Relaxed crystal structures

Ge2SiO6 (C2), relaxed in PBE:
{"group": "C2", "cell": {"a": 8.68, "b": 5.121, "c": 5.663, "beta": 90.39}, "sites": [["Si", "2a", 0, 0.539, 0], ["Ge", "4c", 0.2306, 0.2299, 0.3295], ["O", "4c", 0.6916, 0.4123, 0.4334], ["O", "4c", 0.9451, 0.3563, 0.7766], ["O", "4c", 0.3599, 0.2264, 0.0909]]}

Ge2SiO6 (I-42d), relaxed in PBE:
{"group": "I-42d", "cell": {"a": 5.064, "c": 22.714}, "sites": [["Si", "4a", 0, 0, 0], ["Ge", "8c", 0, 0, 0.3315], ["O", "8d", 0.6437, 0.25, 0.125], ["O", "16e", 0.2393, 0.1297, 0.0391]]}

MgGeO3 (C2/c), relaxed in PBE:
{"group": "C2/c", "cell": {"a": 9.735, "b": 9.07, "c": 5.234, "beta": 101.2}, "sites": [["Mg", "4e", 0, 0.9063, 0.25], ["Mg", "4e", 0, 0.27, 0.25], ["Ge", "8f", 0.2996, 0.0947, 0.211], ["O", "8f", 0.115, 0.0907, 0.1317], ["O", "8f", 0.3833, 0.2427, 0.3822], ["O", "8f", 0.3602, 0.0698, 0.9033]]}

CaGeO3 (R-3), relaxed in PBE:
{"group": "R-3", "cell": {"a": 5.214, "c": 15.286}, "sites": [["Ca", "6c", 0, 0, 0.3655], ["Ge", "6c", 0, 0, 0.1589], ["O", "18f", 0.3228, 0.0535, 0.2384]]}

Ge3Si2O10 (P-6), relaxed in PBE:
{"group": "P-6", "cell": {"a": 7.347, "c": 7.126}, "sites": [["Ge", "3j", 0.283, 0.0967, 0], ["Si", "2i", "2/3", "1/3", 0.2743], ["O", "3j", 0.7375, 0.9095, 0], ["O", "6l", 0.4372, 0.1447, 0.2024], ["O", "1f", "2/3", "1/3", 0.5]]}

Ge2SiO6 (Fdd2), relaxed in PBE:
{"group": "Fdd2", "cell": {"a": 21.553, "b": 7.18, "c": 7.522}, "sites": [["Si", "8a", 0, 0, 0], ["Ge", "16b", 0.0822, 0.258, 0.7577], ["O", "16b", 0.0601, 0.0595, 0.8797], ["O", "16b", 0.0195, 0.8189, 0.1197], ["O", "16b", 0.1511, 0.2039, 0.6418]]}

CaGe2O5 (C2/c), relaxed in PBE:
{"group": "C2/c", "cell": {"a": 6.669, "b": 8.895, "c": 6.988, "beta": 113.59}, "sites": [["Ca", "4e", 0, 0.1715, 0.25], ["Ge", "4b", 0.5, 0, 0.5], ["Ge", "4e", 0, 0.1846, 0.75], ["O", "4e", 0.5, 0.0704, 0.75], ["O", "8f", 0.1926, 0.058, 0.9254], ["O", "8f", 0.3946, 0.203, 0.3987]]}
